Relaxed structures: F-43m AlAs(110) on I4/m Ba2CaWO6(001)

3 cells of AlAs(110) on 2 of Ba2CaWO6(001), with [001] along [100]; the film is strained by +4.5% and −1.4% in the plane and −1.3% along its normal. The learned potential PET-MAD placed the film on the substrate, for up to three pairs of terminations. DFT then relaxed up to 6 Å on each side of the interface, with the rest of the substrate held and the rest of the film rigid, and the same atoms of each slab alone.

The interface (27 Al, 27 As, 20 Ba, 10 Ca, 60 O and 10 W atoms), relaxed in r2SCAN+rVV10:
154
Lattice="5.9248 0 0 0 11.8495 0 0 0 51.2" pbc="T T F"
Ca 2.965 2.96 6.895
Ca 2.965 8.885 6.895
O 1.341 1.306 7.066
O 4.62 1.337 7.075
O 1.31 4.583 7.082
O 4.59 4.616 7.082
O 1.341 7.23 7.066
O 4.62 7.261 7.075
O 1.31 10.508 7.082
O 4.59 10.54 7.082
W 0.003 0 7.284
W 0.003 5.924 7.284
O 0.006 0.006 9.089
Ba 2.967 0 9.06
Ba 0.004 2.962 9.058
O 0.006 5.931 9.089
Ba 2.967 5.925 9.06
Ba 0.004 8.887 9.058
O 2.962 2.955 9.247
O 2.962 8.88 9.247
O 4.269 1.552 11.212
O 1.556 1.654 11.21
W 2.962 2.96 11.183
O 4.37 4.267 11.203
O 1.655 4.366 11.206
O 4.269 7.476 11.212
O 1.556 7.578 11.21
W 2.962 8.885 11.183
O 4.37 10.191 11.203
O 1.655 10.291 11.206
Ca 0 5.922 11.29
Ca 0 11.847 11.29
O 2.962 2.962 13.132
O 2.962 8.887 13.132
Ba 2.962 0 13.306
Ba 0 2.962 13.306
Ba 2.962 5.925 13.306
Ba 0 8.887 13.306
O 0 0 13.48
O 0 5.925 13.48
W 0 0 15.401
O 1.396 1.32 15.401
O 4.605 1.396 15.401
Ca 2.962 2.962 15.401
O 1.32 4.529 15.401
O 4.529 4.605 15.401
W 0 5.925 15.401
O 1.396 7.245 15.401
O 4.605 7.321 15.401
Ca 2.962 8.887 15.401
O 1.32 10.453 15.401
O 4.529 10.53 15.401
O 0 0 17.323
O 0 5.925 17.323
Ba 2.962 0 17.497
Ba 0 2.962 17.497
Ba 2.962 5.925 17.497
Ba 0 8.887 17.497
O 2.962 2.962 17.671
O 2.962 8.887 17.671
Ca 0 0 19.592
O 1.566 1.643 19.592
O 4.282 1.566 19.592
W 2.962 2.962 19.592
O 4.359 4.282 19.592
O 1.643 4.359 19.592
Ca 0 5.925 19.592
O 4.282 7.491 19.592
O 1.566 7.567 19.592
W 2.962 8.887 19.592
O 4.359 10.207 19.592
O 1.643 10.283 19.592
O 2.929 2.929 21.522
O 2.93 8.92 21.522
Ba 2.969 5.925 21.602
Ba 2.969 0.001 21.697
Ba 0.009 2.932 21.676
Ba 0.012 8.92 21.678
O 0.15 5.923 21.774
O 0.13 11.847 21.935
O 4.571 4.562 23.532
O 4.593 7.309 23.538
O 4.601 1.405 23.74
W 0.018 5.923 23.68
O 4.562 10.482 23.738
Ca 3 2.97 23.808
O 1.363 4.536 23.779
O 1.381 7.293 23.775
Ca 2.999 8.878 23.806
W 0.003 0 23.906
O 1.421 1.336 24.015
O 1.387 10.48 24.017
Ba 3.06 5.925 25.497
O 5.707 5.923 25.522
O 5.648 0.003 25.725
Ba 5.924 3.155 25.848
Ba 2.973 11.838 25.812
Ba 0.003 8.683 25.852
O 3.453 3.483 26.454
O 3.451 8.374 26.453
Al 2.971 3.794 28.145
Al 2.971 8.063 28.145
As 1.644 5.929 28.257
As 1.506 1.866 28.385
As 1.505 9.99 28.386
Al 2.642 0.004 29.269
As 4.562 3.981 30.133
As 4.562 7.877 30.133
Al 0.192 5.929 30.187
Al 0.111 2.058 30.361
Al 0.111 9.799 30.363
As 4.673 0.004 30.464
Al 3.139 3.991 32.202
As 1.6 5.929 32.244
Al 3.138 7.867 32.202
As 1.638 2.013 32.297
As 1.638 9.845 32.297
Al 3.064 0.004 32.365
As 4.591 0.004 34.245
Al 0.148 1.979 34.245
As 4.591 3.954 34.245
Al 0.148 5.929 34.245
As 4.591 7.904 34.245
Al 0.148 9.879 34.245
Al 3.11 0.004 36.222
As 1.629 1.979 36.222
Al 3.11 3.954 36.222
As 1.629 5.929 36.222
Al 3.11 7.904 36.222
As 1.629 9.879 36.222
As 4.591 0.004 38.199
Al 0.148 1.979 38.199
As 4.591 3.954 38.199
Al 0.148 5.929 38.199
As 4.591 7.904 38.199
Al 0.148 9.879 38.199
Al 3.098 0.006 40.155
As 1.605 1.981 40.186
Al 3.098 3.956 40.155
As 1.605 5.931 40.186
Al 3.098 7.906 40.155
As 1.605 9.881 40.186
As 4.602 0.001 42.134
As 4.602 3.951 42.134
As 4.602 7.901 42.134
Al 0.16 1.975 42.231
Al 0.16 5.925 42.231
Al 0.16 9.875 42.231
Al 2.676 0.002 43.618
Al 2.676 3.952 43.618
Al 2.676 7.902 43.618
As 1.486 1.974 44.298
As 1.486 5.924 44.298
As 1.486 9.874 44.298

The strained slab of F-43m AlAs(110) alone (27 Al and 27 As atoms), relaxed in r2SCAN+rVV10:
54
Lattice="5.9248 0 0 0 11.8495 0 0 0 30.24" pbc="T T F"
As 1.507 1.977 7.042
As 1.508 5.926 7.045
As 1.507 9.876 7.044
Al 2.699 0.005 7.724
Al 2.698 3.954 7.724
Al 2.698 7.904 7.726
Al 0.181 1.978 9.111
Al 0.181 5.928 9.113
Al 0.18 9.878 9.111
As 4.623 0.004 9.206
As 4.624 3.953 9.206
As 4.623 7.903 9.208
Al 3.118 0.01 11.187
As 1.627 1.984 11.155
Al 3.12 3.959 11.187
As 1.626 5.935 11.157
Al 3.118 7.909 11.187
As 1.625 9.885 11.156
As 4.61 0.007 13.145
Al 0.167 1.982 13.145
As 4.61 3.957 13.145
Al 0.167 5.932 13.145
As 4.61 7.907 13.145
Al 0.167 9.882 13.145
Al 3.129 0.007 15.121
As 1.648 1.982 15.121
Al 3.129 3.957 15.121
As 1.648 5.932 15.121
Al 3.129 7.907 15.121
As 1.648 9.882 15.121
As 4.61 0.007 17.098
Al 0.167 1.982 17.098
As 4.61 3.957 17.098
Al 0.167 5.932 17.098
As 4.61 7.907 17.098
Al 0.167 9.882 17.098
Al 3.117 0.009 19.055
As 1.624 1.984 19.086
Al 3.117 3.959 19.055
As 1.624 5.934 19.086
Al 3.117 7.908 19.055
As 1.624 9.884 19.086
As 4.621 0.004 21.034
As 4.621 3.953 21.034
As 4.621 7.903 21.034
Al 0.179 1.978 21.131
Al 0.179 5.928 21.131
Al 0.179 9.878 21.131
Al 2.695 0.004 22.517
Al 2.695 3.954 22.517
Al 2.695 7.904 22.517
As 1.505 1.977 23.198
As 1.505 5.927 23.198
As 1.505 9.877 23.198

The interface (27 Al, 27 As, 20 Ba, 10 Ca, 60 O and 10 W atoms), relaxed in r2SCAN+rVV10:
154
Lattice="5.9248 0 0 0 11.8495 0 0 0 51.2" pbc="T T F"
O 0.256 5.586 6.832
O 0.256 11.51 6.832
Ba 5.882 3.109 7.122
Ba 2.755 5.875 7.133
Ba 5.882 9.034 7.122
Ba 2.755 11.8 7.133
O 2.94 3.074 7.183
O 2.94 8.998 7.183
O 4.086 1.411 9.036
O 4.086 7.336 9.036
Ca 5.881 0.01 9.059
O 1.399 1.8 9.051
W 2.94 2.955 9.098
Ca 5.881 5.935 9.059
O 1.399 7.725 9.051
W 2.94 8.879 9.098
O 4.487 4.112 9.164
O 1.785 4.493 9.217
O 4.487 10.037 9.164
O 1.785 10.418 9.217
O 2.956 2.867 11.028
O 2.956 8.792 11.028
Ba 0.012 2.97 11.245
Ba 0.012 8.895 11.245
Ba 2.966 0.006 11.252
Ba 2.966 5.931 11.252
O 5.916 0.013 11.389
O 5.916 5.938 11.389
W 0 0 13.309
O 1.396 1.32 13.309
O 4.605 1.396 13.309
Ca 2.962 2.962 13.309
O 1.32 4.529 13.309
O 4.529 4.605 13.309
W 0 5.925 13.309
O 1.396 7.245 13.309
O 4.605 7.321 13.309
Ca 2.962 8.887 13.309
O 1.32 10.453 13.309
O 4.529 10.53 13.309
O 0 0 15.23
O 0 5.925 15.23
Ba 2.962 0 15.404
Ba 0 2.962 15.404
Ba 2.962 5.925 15.404
Ba 0 8.887 15.404
O 2.962 2.962 15.578
O 2.962 8.887 15.578
Ca 0 0 17.5
O 1.566 1.643 17.5
O 4.282 1.566 17.5
W 2.962 2.962 17.5
O 4.359 4.282 17.5
O 1.643 4.359 17.5
Ca 0 5.925 17.5
O 4.282 7.491 17.5
O 1.566 7.567 17.5
W 2.962 8.887 17.5
O 4.359 10.207 17.5
O 1.643 10.283 17.5
O 2.962 2.962 19.421
O 2.962 8.887 19.421
Ba 2.962 0 19.595
Ba 0 2.962 19.595
Ba 2.962 5.925 19.595
Ba 0 8.887 19.595
O 0 0 19.769
O 0 5.925 19.769
O 4.557 1.385 21.573
O 4.541 4.57 21.632
O 4.569 7.31 21.63
O 4.516 10.506 21.576
W 5.847 0.001 21.712
Ca 2.952 2.95 21.658
O 1.345 4.548 21.721
W 5.915 5.926 21.702
O 1.371 7.277 21.72
Ca 2.951 8.901 21.658
O 1.337 1.333 21.768
O 1.304 10.486 21.768
O 5.685 0.002 23.65
O 5.811 5.928 23.587
Ba 5.914 2.996 23.702
Ba 3.047 5.928 23.705
Ba 5.913 8.85 23.706
Ba 2.796 11.846 23.734
O 3.334 2.626 23.929
O 3.332 9.214 23.932
O 1.621 4.364 25.287
O 1.617 7.487 25.296
O 1.54 1.701 25.55
O 1.54 10.151 25.55
W 2.871 3.066 25.66
O 4.267 4.317 25.685
O 4.264 7.533 25.697
W 2.869 8.783 25.667
Ca 0.046 5.922 26.053
Ca 0.109 0 26.172
O 3.929 1.906 26.814
O 3.93 9.953 26.812
As 1.866 3.938 28.351
As 1.868 7.933 28.355
As 1.794 0.009 28.522
Al 3.289 1.896 28.49
Al 3.291 9.973 28.489
Al 3.047 5.935 28.926
As 4.875 1.959 30.379
Al 0.449 3.884 30.356
As 4.975 5.936 30.378
Al 0.448 7.988 30.357
As 4.875 9.914 30.38
Al 0.453 0.011 30.483
As 1.944 0.012 32.428
Al 3.408 1.993 32.367
As 1.918 3.964 32.354
Al 3.412 5.936 32.37
As 1.918 7.909 32.354
Al 3.407 9.88 32.367
Al 0.446 0.012 34.346
As 4.89 1.987 34.346
Al 0.446 3.962 34.346
As 4.89 5.937 34.346
Al 0.446 7.912 34.346
As 4.89 9.887 34.346
As 1.927 0.012 36.323
Al 3.408 1.987 36.323
As 1.927 3.962 36.323
Al 3.408 5.937 36.323
As 1.927 7.912 36.323
Al 3.408 9.887 36.323
Al 0.446 0.012 38.3
As 4.89 1.987 38.3
Al 0.446 3.962 38.3
As 4.89 5.937 38.3
Al 0.446 7.912 38.3
As 4.89 9.887 38.3
As 1.904 0.014 40.288
Al 3.396 1.989 40.257
As 1.904 3.964 40.288
Al 3.396 5.938 40.257
As 1.904 7.914 40.288
Al 3.396 9.888 40.257
As 4.9 1.983 42.236
As 4.9 5.933 42.236
As 4.9 9.883 42.236
Al 0.458 0.008 42.332
Al 0.458 3.958 42.332
Al 0.458 7.908 42.332
Al 2.975 1.984 43.719
Al 2.975 5.934 43.719
Al 2.975 9.884 43.719
As 1.784 0.007 44.399
As 1.784 3.957 44.399
As 1.784 7.907 44.399
